Relaxed structures: C2/m Nb2Se(100) on Pm-3m BaSnO3(110)

3 cells of Nb2Se(100) on 4 of BaSnO3(110), with [010] along [1-12]; the film is strained by +2.3% and −1.7% in the plane and −0.4% along its normal. The learned potential PET-MAD placed the film on the substrate, for up to three pairs of terminations. DFT then relaxed up to 6 Å on each side of the interface, with the rest of the substrate held and the rest of the film rigid, and the same atoms of each slab alone.

The interface (28 Ba, 48 Nb, 84 O, 24 Se and 28 Sn atoms), relaxed in r2SCAN+rVV10:
212
Lattice="8.2465 5.8312 0 -8.2465 5.8312 0 0 0 48" pbc="T T F"
O -6.184 4.471 7.13
O -2.061 4.471 7.13
O 2.063 4.471 7.13
O 6.186 4.47 7.13
Ba -4.122 5.684 8.138
Ba 0.001 5.684 8.138
Ba 4.124 5.684 8.138
Ba 0.001 11.515 8.138
O 0.001 2.621 8.282
O -4.122 8.452 8.282
O 0.001 8.452 8.282
O 4.124 8.452 8.282
Sn -2.06 2.974 8.379
Sn 2.063 2.974 8.379
Sn -2.06 8.805 8.379
Sn 2.063 8.805 8.379
O -6.185 7.136 9.577
O -2.061 7.136 9.577
O 2.062 7.136 9.577
O 6.185 7.136 9.577
O -2.065 4.23 9.95
O 2.058 4.23 9.95
O -2.065 10.061 9.95
O 2.058 10.061 9.95
O -0.001 0.017 11.209
Sn -6.185 5.826 11.213
O -4.124 5.848 11.209
Sn -2.062 5.826 11.213
O -0.001 5.848 11.209
Sn 2.061 5.826 11.213
O 4.123 5.848 11.209
Sn 6.184 5.826 11.213
Ba -0.002 2.889 11.259
Ba -4.126 8.72 11.259
Ba -0.003 8.72 11.259
Ba 4.121 8.72 11.259
O -2.062 1.458 12.682
O 2.062 1.458 12.682
O -6.185 4.373 12.682
O -2.062 4.373 12.682
O 2.062 4.373 12.682
O 6.185 4.373 12.682
O -2.062 7.289 12.682
O 2.062 7.289 12.682
Ba 0 0 14.139
O -4.123 2.916 14.139
Sn -2.062 2.916 14.139
O 0 2.916 14.139
Sn 2.062 2.916 14.139
O 4.123 2.916 14.139
Ba -4.123 5.831 14.139
Ba 0 5.831 14.139
Ba 4.123 5.831 14.139
Sn -2.062 8.747 14.139
O 0 8.747 14.139
Sn 2.062 8.747 14.139
O -2.062 1.458 15.597
O 2.062 1.458 15.597
O -6.185 4.373 15.597
O -2.062 4.373 15.597
O 2.062 4.373 15.597
O 6.185 4.373 15.597
O -2.062 7.289 15.597
O 2.062 7.289 15.597
O 0 0 17.055
Ba -4.123 2.916 17.055
Ba 0 2.916 17.055
Ba 4.123 2.916 17.055
Sn -6.185 5.831 17.055
O -4.123 5.831 17.055
Sn -2.062 5.831 17.055
O 0 5.831 17.055
Sn 2.062 5.831 17.055
O 4.123 5.831 17.055
Sn 6.185 5.831 17.055
Ba 0 8.747 17.055
O -2.062 1.458 18.513
O 2.062 1.458 18.513
O -6.185 4.373 18.513
O -2.062 4.373 18.513
O 2.062 4.373 18.513
O 6.185 4.373 18.513
O -2.062 7.289 18.513
O 2.062 7.289 18.513
Ba 0 0 19.971
O -4.123 2.916 19.971
Sn -2.062 2.916 19.971
O 0 2.916 19.971
Sn 2.062 2.916 19.971
O 4.123 2.916 19.971
Ba -4.123 5.831 19.971
Ba 0 5.831 19.971
Ba 4.123 5.831 19.971
Sn -2.062 8.747 19.971
O 0 8.747 19.971
Sn 2.062 8.747 19.971
O -2.062 1.458 21.428
O 2.062 1.458 21.428
O -6.185 4.373 21.428
O -2.062 4.373 21.428
O 2.062 4.373 21.428
O 6.185 4.373 21.428
O -2.062 7.289 21.428
O 2.062 7.289 21.428
O 0 0.029 22.839
Ba -4.099 2.916 22.84
Ba -4.089 8.751 22.815
Ba -0.011 8.755 22.838
Ba -0.022 2.928 22.883
Sn -6.207 5.819 22.873
Sn -2.048 5.847 22.9
O -0.002 5.801 22.854
Sn 2.054 5.838 22.872
Sn 6.21 5.828 22.891
O -4.126 5.821 22.962
O 4.141 5.831 22.964
O 1.925 7.29 24.311
O -1.932 7.381 24.323
O -1.988 1.422 24.395
O -6.235 7.246 24.353
O -1.907 10.244 24.424
O 1.863 10.261 24.43
O -1.965 4.471 24.46
O 2.056 4.519 24.464
O -4.099 3.034 25.461
O 4.096 3.057 25.476
Sn 2.115 2.886 25.717
Ba -4.18 5.837 25.732
Ba -0.081 5.883 25.742
Ba 4.174 5.866 25.732
Ba 8.218 5.826 25.808
Sn 2.151 8.699 25.822
Sn -2.055 2.905 25.914
O 0.167 3.077 25.912
Sn -2.176 8.78 25.908
O -0.264 8.914 26.625
O -2.327 7.038 27.004
O 2.45 1.734 27.343
O 5.71 4.477 27.281
O -6.921 4.904 28.014
Nb 0.283 9.009 28.669
Se -2.681 4.377 29.006
Se 0.159 6.357 29.003
Nb -2.47 7.031 28.978
Se 2.957 8.15 29.02
Nb -5.213 4.99 29.184
Nb -5.114 7.832 29.199
Nb -2.306 9.849 29.204
Nb -7.911 5.992 29.461
Se 0.534 2.808 29.825
Se 3.336 4.65 29.796
Se 6.078 6.688 29.838
Nb -3.568 2.797 30.942
Nb -0.855 4.783 30.923
Nb 1.916 6.674 30.925
Nb -3.61 5.77 31.35
Nb -0.83 7.72 31.281
Nb 1.897 9.64 31.319
Nb -6.324 6.722 31.525
Nb -3.55 8.641 31.543
Nb -0.807 10.585 31.528
Nb 1.901 3.835 31.837
Nb 4.641 5.742 31.845
Nb -0.868 1.924 31.88
Se -2.272 3.885 32.939
Se 0.469 5.812 32.926
Se 3.229 7.737 32.926
Nb -4.806 4.498 33.679
Nb -7.524 5.523 33.702
Nb -2.057 6.442 33.679
Nb -4.776 7.467 33.702
Nb 0.692 8.386 33.679
Nb -2.027 9.411 33.702
Se 0.918 2.319 33.849
Se 3.667 4.263 33.849
Se 6.416 6.207 33.849
Se -3.797 3.084 35.911
Se -1.049 5.028 35.911
Se 1.7 6.972 35.911
Nb -3.598 5.71 36.062
Nb -6.318 6.736 36.09
Nb -0.849 7.653 36.062
Nb -3.569 8.68 36.09
Nb 1.9 9.597 36.062
Nb -0.82 10.623 36.09
Se -0.607 1.537 36.872
Se 2.142 3.481 36.872
Se 4.891 5.425 36.872
Nb -2.014 3.494 37.903
Nb 0.735 5.438 37.903
Nb 3.483 7.381 37.903
Nb -4.791 4.51 38.196
Nb -2.042 6.453 38.196
Nb 0.706 8.397 38.196
Nb -7.525 5.496 38.472
Nb -4.776 7.44 38.472
Nb -2.027 9.383 38.472
Nb 0.7 2.598 38.886
Nb 3.449 4.541 38.886
Nb 6.198 6.485 38.886
Se -3.448 2.612 39.992
Se -0.7 4.556 39.992
Se 2.049 6.5 39.992
Nb -3.26 5.264 40.348
Nb -0.511 7.208 40.348
Nb 2.238 9.152 40.348
Nb -5.909 6.112 40.656
Nb -3.16 8.055 40.656
Nb -0.411 9.999 40.656
Se -0.226 0.986 40.849
Se 2.523 2.929 40.849
Se 5.272 4.873 40.849

The strained slab of C2/m Nb2Se(100) alone (48 Nb and 24 Se atoms), relaxed in r2SCAN+rVV10:
72
Lattice="8.2465 5.8312 0 -8.2465 5.8312 0 0 0 25.6" pbc="T T F"
Se -2.569 4.353 6.837
Se 0.18 6.296 6.837
Se 2.929 8.24 6.837
Nb -5.121 5.049 7.039
Nb -2.372 6.993 7.039
Nb 0.377 8.937 7.039
Nb -7.762 5.885 7.321
Nb -5.013 7.828 7.321
Nb -2.264 9.772 7.321
Se 0.659 2.729 7.691
Se 3.408 4.672 7.691
Se 6.157 6.616 7.691
Nb -3.494 2.741 8.808
Nb -0.745 4.685 8.808
Nb 2.004 6.629 8.808
Nb -3.535 5.718 9.201
Nb -0.787 7.662 9.201
Nb 1.963 9.606 9.201
Nb -6.253 6.673 9.457
Nb -3.504 8.617 9.457
Nb -0.755 10.561 9.457
Nb -0.801 1.876 9.753
Nb 1.948 3.82 9.753
Nb 4.697 5.763 9.753
Se -2.217 3.838 10.808
Se 0.532 5.782 10.808
Se 3.281 7.726 10.808
Nb -4.748 4.474 11.598
Nb -7.467 5.499 11.622
Nb -1.999 6.418 11.598
Nb -4.718 7.443 11.622
Nb 0.749 8.361 11.598
Nb -1.969 9.387 11.622
Se 0.976 2.295 11.768
Se 3.725 4.239 11.768
Se 6.474 6.182 11.768
Se -3.74 3.06 13.831
Se -0.991 5.004 13.831
Se 1.758 6.948 13.831
Nb -3.54 5.685 13.982
Nb -6.26 6.712 14.009
Nb -0.791 7.629 13.982
Nb -3.511 8.655 14.009
Nb 1.958 9.573 13.982
Nb -0.762 10.599 14.009
Se -0.549 1.513 14.792
Se 2.2 3.457 14.792
Se 4.949 5.401 14.792
Nb -1.956 3.47 15.823
Nb 0.792 5.413 15.823
Nb 3.541 7.357 15.823
Nb -4.733 4.486 16.115
Nb -1.985 6.429 16.115
Nb 0.764 8.373 16.115
Nb -7.467 5.472 16.392
Nb -4.718 7.416 16.392
Nb -1.969 9.359 16.392
Nb 0.758 2.574 16.805
Nb 3.507 4.517 16.805
Nb 6.256 6.461 16.805
Se -3.39 2.588 17.912
Se -0.642 4.532 17.912
Se 2.107 6.476 17.912
Nb -3.202 5.24 18.267
Nb -0.453 7.184 18.267
Nb 2.296 9.127 18.267
Nb -5.851 6.088 18.576
Nb -3.102 8.031 18.576
Nb -0.353 9.975 18.576
Se -0.168 0.961 18.768
Se 2.581 2.905 18.768
Se 5.33 4.849 18.768
